Relaxed structures from a DFT study of a free-standing (111) film of 5 cation layers cut from polar orthorhombic (Pca21) HfO2; polar axis c, at -3% biaxial strain, with 1 × (OH⁻ added on the positive face and H⁺ added on the negative face) per 42 Å² cell

They can include metastable forms, forms that only their symmetry keeps from distorting, and reference structures, such as a clean host or a free molecule. Many lattices were held, and may come from another functional. Learned potentials proposed many of the starting structures, and made any amorphous part.

A film (2 H, 20 Hf and 41 O atoms), relaxed in r2SCAN+rVV10:
63
Lattice="6.8952 0 0 3.4315 6.1295 0 0 0 30.2" pbc="T T F"
H 2.009 3.205 6.995
O 1.973 2.52 7.67
O 4.926 3.497 8.086
O 7.363 4.604 8.137
O 6.929 0.555 8.242
Hf 6.887 2.712 8.786
Hf 5.078 5.39 9.013
Hf 8.606 5.873 9.092
O 3.167 0.596 9.151
Hf 3.437 2.575 9.216
O 3.199 4.549 9.679
O 5.336 1.677 9.9
O 8.279 2.647 10.195
O 5.966 4.203 10.4
O 0.952 0.124 10.992
O 8.36 5.558 11.113
O 3.536 2.591 11.393
Hf 3.345 4.677 11.872
Hf 1.696 1.68 12.025
Hf 5.033 1.319 12.077
Hf 6.853 4.449 12.197
O 6.653 2.421 12.373
O 3.223 0.333 12.702
O 8.732 3.659 12.921
O 4.914 4.456 13.085
O 6.132 0.007 13.297
O 4.402 2.04 14.041
O 1.486 1.377 14.136
O 6.964 4.538 14.448
Hf 3.316 0.479 14.885
Hf 5.146 3.63 15.037
Hf 8.463 3.255 15.073
Hf 6.853 0.274 15.195
O 3.205 4.363 15.288
O 6.647 2.278 15.725
O 5.234 5.611 15.928
O 4.923 0.241 16.071
O 2.689 1.967 16.304
O 7.875 3.958 17.058
O 4.929 3.357 17.16
O 6.951 0.353 17.463
Hf 6.743 2.433 17.882
Hf 4.979 5.22 18.147
Hf 8.576 5.559 18.051
Hf 3.39 2.243 18.182
O 3.206 0.185 18.284
O 3.171 4.218 18.763
O 5.224 1.439 18.922
O 1.467 2.129 19.047
O 6.167 3.916 19.334
O 4.383 5.899 20.106
O 8.349 5.332 20.171
O 3.491 2.334 20.457
Hf 4.929 1.01 21.028
Hf 1.652 1.468 20.988
Hf 3.279 4.351 21.02
O 6.591 2.071 21.335
Hf 6.704 4.224 21.252
O 3.132 0.204 21.819
O 8.526 3.394 21.872
O 4.903 4.028 22.086
O 9.465 5.866 22.388
H 9.912 6.092 23.205
